Relaxed structures: Pm-3m CoGa(110) on Pm-3m Ni3Si(110)

3 cells of CoGa(110) on 2 of Ni3Si(110), with [1-11] along [1-10]; the film is strained by −0.4% and −0.4% in the plane and +0.5% along its normal. The learned potential PET-MAD placed the film on the substrate, for up to three pairs of terminations. DFT then relaxed up to 6 Å on each side of the interface, with the rest of the substrate held and the rest of the film rigid, and the same atoms of each slab alone.

The interface (18 Co, 18 Ga, 30 Ni and 10 Si atoms), relaxed in r2SCAN+rVV10:
76
Lattice="0 4.8902 0 -6.9158 0 0 0 0 38.4" pbc="T T F"
Ni -3.458 0.004 7.695
Ni -0.001 0.004 7.695
Si -3.457 2.448 7.793
Si 0 2.448 7.793
Ni -5.187 1.234 8.803
Ni -1.729 1.234 8.803
Ni -5.188 3.662 8.803
Ni -1.73 3.662 8.803
Si -6.914 0.002 10.059
Si -3.456 0.002 10.059
Ni -3.458 2.447 10.11
Ni 0 2.447 10.11
Ni -5.187 1.218 11.284
Ni -1.73 1.218 11.284
Ni -5.187 3.673 11.284
Ni -1.729 3.673 11.284
Ni -3.458 0 12.504
Ni 0 0 12.504
Si -3.458 2.445 12.504
Si 0 2.445 12.504
Ni -5.189 1.229 13.719
Ni -1.728 1.215 13.726
Ni -5.184 3.678 13.727
Ni -1.735 3.667 13.713
Si -3.464 0.008 14.943
Ni -0.004 2.457 14.936
Si 0 0.003 14.957
Ni -3.458 2.443 14.95
Ni -1.728 3.694 16.136
Ni -5.219 1.226 16.152
Ni -1.698 1.255 16.167
Ni -5.194 3.65 16.172
Ni -3.453 0.035 17.312
Si -3.481 2.45 17.371
Si -0.001 2.469 17.437
Ni -6.914 4.869 17.401
Ni -1.802 3.515 18.528
Ni -1.735 1.132 18.57
Ni -5.183 1.354 18.561
Ni -5.091 3.826 18.594
Ga -3.37 1.095 20.343
Ga -5.697 2.711 20.548
Co -3.365 3.544 20.54
Ga -0.995 4.52 20.451
Co -1.096 2.067 20.642
Co -5.608 0.269 20.664
Co -2.197 0.34 22.56
Ga -6.819 1.157 22.555
Co -4.499 1.93 22.576
Ga -2.225 2.793 22.553
Co -6.815 3.606 22.584
Ga -4.477 4.375 22.561
Co -5.658 0.329 24.574
Ga -3.35 1.142 24.563
Co -1.051 1.967 24.573
Ga -5.658 2.773 24.559
Co -3.352 3.588 24.582
Ga -1.051 4.412 24.561
Co -2.2 0.331 26.567
Ga -6.811 1.147 26.59
Co -4.505 1.961 26.567
Ga -2.201 2.777 26.59
Co -6.81 3.591 26.567
Ga -4.506 4.407 26.59
Co -5.66 0.329 28.554
Ga -3.354 1.146 28.588
Co -1.049 1.96 28.554
Ga -5.66 2.776 28.588
Co -3.355 3.59 28.554
Ga -1.049 4.406 28.588
Co -2.2 0.333 30.481
Co -4.505 1.964 30.481
Co -6.81 3.594 30.481
Ga -6.81 1.15 30.776
Ga -2.2 2.78 30.776
Ga -4.505 4.41 30.776

The strained slab of Pm-3m CoGa(110) alone (18 Co and 18 Ga atoms), relaxed in r2SCAN+rVV10:
36
Lattice="0 4.8902 0 -6.9158 0 0 0 0 24" pbc="T T F"
Ga -3.367 1.167 6.764
Ga -5.672 2.798 6.765
Ga -1.061 4.428 6.764
Co -5.672 0.352 7.078
Co -1.062 1.983 7.078
Co -3.366 3.612 7.078
Co -2.215 0.35 9.005
Ga -6.826 1.166 8.974
Co -4.52 1.981 9.005
Ga -2.215 2.796 8.974
Co -6.825 3.611 9.005
Ga -4.52 4.426 8.974
Co -5.673 0.351 11.001
Ga -3.367 1.166 10.98
Co -1.062 1.981 11.001
Ga -5.672 2.796 10.98
Co -3.367 3.611 11.001
Ga -1.062 4.426 10.98
Co -2.214 0.35 12.989
Ga -6.825 1.166 13.012
Co -4.519 1.98 12.989
Ga -2.215 2.796 13.012
Co -6.825 3.61 12.989
Ga -4.52 4.426 13.012
Co -5.674 0.349 14.976
Ga -3.369 1.165 15.01
Co -1.064 1.979 14.976
Ga -5.674 2.796 15.01
Co -3.369 3.609 14.976
Ga -1.063 4.426 15.01
Co -2.214 0.353 16.903
Co -4.519 1.983 16.903
Co -6.825 3.613 16.903
Ga -6.824 1.169 17.198
Ga -2.214 2.799 17.198
Ga -4.519 4.429 17.198

The interface (18 Co, 18 Ga, 30 Ni and 10 Si atoms), relaxed in r2SCAN+rVV10:
76
Lattice="0 4.8902 0 -6.9158 0 0 0 0 36" pbc="T T F"
Ni -5.186 1.194 6.504
Ni -1.728 1.194 6.504
Ni -5.185 3.703 6.503
Ni -1.727 3.703 6.503
Si -6.913 0.003 7.561
Si -3.455 0.003 7.561
Ni -3.457 2.448 7.644
Ni 0.001 2.448 7.644
Ni -5.187 1.224 8.864
Ni -1.729 1.224 8.864
Ni -5.186 3.669 8.866
Ni -1.728 3.669 8.866
Ni -3.458 0.001 10.057
Ni 0 0.001 10.057
Si -6.913 2.446 10.057
Si -3.455 2.446 10.057
Ni -5.187 1.223 11.277
Ni -1.729 1.223 11.277
Ni -5.187 3.668 11.277
Ni -1.729 3.668 11.277
Si -3.461 0.005 12.482
Ni -0.002 2.433 12.503
Ni -3.457 2.458 12.503
Si -6.913 4.886 12.482
Ni -5.171 1.223 13.717
Ni -1.743 1.221 13.724
Ni -5.204 3.665 13.72
Ni -1.717 3.672 13.723
Ni -6.913 0.042 14.923
Si -3.451 2.437 14.916
Si -0.01 2.455 14.916
Ni -3.463 4.849 14.923
Ni -5.163 1.239 16.178
Ni -1.782 1.205 16.192
Ni -5.215 3.657 16.183
Ni -1.679 3.686 16.192
Si -3.515 0.02 17.245
Si -6.864 4.874 17.247
Ni -0.067 2.362 17.352
Ni -3.395 2.529 17.351
Ga -1.739 0.003 19.319
Co -6.428 0.815 19.333
Ga -4.103 1.617 19.345
Ga -6.293 3.28 19.35
Co -3.966 4.081 19.328
Co -1.738 2.448 19.35
Ga -5.197 0.002 21.31
Ga -0.595 1.64 21.338
Ga -2.885 3.256 21.336
Co -2.903 0.815 21.376
Co -5.197 2.447 21.389
Co -0.578 4.081 21.378
Ga -1.74 0.003 23.36
Co -6.35 0.816 23.355
Ga -4.045 1.631 23.366
Co -1.74 2.448 23.361
Ga -6.351 3.264 23.366
Co -4.046 4.079 23.355
Ga -5.199 0.003 25.381
Co -2.893 0.817 25.357
Ga -0.588 1.633 25.381
Co -5.198 2.447 25.357
Ga -2.893 3.263 25.381
Co -0.587 4.077 25.357
Co -6.353 0.816 27.344
Co -1.742 2.446 27.344
Co -4.047 4.076 27.344
Ga -1.742 0.002 27.378
Ga -4.047 1.632 27.378
Ga -6.352 3.263 27.378
Co -2.893 0.82 29.271
Co -5.198 2.45 29.271
Co -0.587 4.08 29.271
Ga -5.197 0.006 29.566
Ga -0.587 1.636 29.566
Ga -2.892 3.266 29.566

The interface (18 Co, 18 Ga, 30 Ni and 10 Si atoms), relaxed in r2SCAN+rVV10:
76
Lattice="0 4.8902 0 -6.9158 0 0 0 0 38.4" pbc="T T F"
Ni -5.186 4.085 7.362
Ni -1.728 4.085 7.362
Ni -6.915 2.481 8.341
Ni -3.457 2.481 8.341
Si -6.915 0.057 8.444
Si -3.457 0.057 8.444
Ni -5.187 1.178 9.471
Ni -1.73 1.178 9.471
Ni -5.187 3.602 9.638
Ni -1.729 3.602 9.638
Ni -3.459 0.012 10.803
Ni -0.001 0.012 10.803
Si -6.913 2.437 10.781
Si -3.455 2.437 10.781
Ni -5.187 1.244 11.983
Ni -1.729 1.244 11.983
Ni -5.187 3.684 12.032
Ni -1.729 3.684 12.032
Si -3.458 0 13.225
Si 0 0 13.225
Ni -3.458 2.445 13.225
Ni 0 2.445 13.225
Ni -1.724 1.17 14.39
Ni -5.193 3.701 14.416
Ni -5.198 1.261 14.485
Ni -1.718 3.607 14.514
Ni -3.457 0.005 15.643
Ni -0.001 0.005 15.678
Si -6.908 2.446 15.675
Si -3.466 2.449 15.664
Ni -1.785 1.365 16.795
Ni -5.133 3.553 16.815
Ni -5.137 1.144 17.022
Ni -1.779 3.773 17.04
Si -6.91 0.01 17.975
Si -3.466 0.005 18.046
Ni -0.002 2.449 18.105
Ni -3.46 2.446 18.53
Ni -1.651 0.847 19.09
Ni -5.274 4.044 19.107
Ga -6.895 2.463 20.626
Ga -4.564 0.841 20.671
Ga -2.307 4.07 20.688
Co -6.902 0.022 20.867
Co -2.336 1.711 21.06
Co -4.526 3.198 21.06
Co -3.437 0.013 22.903
Ga -1.117 0.818 22.87
Co -5.749 1.638 22.868
Co -1.122 3.279 22.872
Ga -5.755 4.099 22.862
Ga -3.435 2.457 22.988
Co -6.894 0.012 24.899
Ga -4.596 0.831 24.882
Co -2.272 1.632 24.924
Ga -6.893 2.458 24.869
Co -4.6 3.284 24.922
Ga -2.277 4.085 24.883
Co -3.436 0.012 26.896
Ga -1.131 0.828 26.919
Co -5.741 1.642 26.896
Ga -3.436 2.458 26.919
Co -1.13 3.272 26.896
Ga -5.742 4.088 26.919
Co -6.896 0.011 28.883
Ga -4.59 0.828 28.917
Co -2.285 1.641 28.883
Ga -6.895 2.458 28.917
Co -4.591 3.271 28.883
Ga -2.285 4.088 28.917
Co -3.436 0.015 30.81
Co -5.741 1.645 30.81
Co -1.13 3.275 30.81
Ga -1.13 0.831 31.105
Ga -3.435 2.461 31.105
Ga -5.741 4.091 31.105
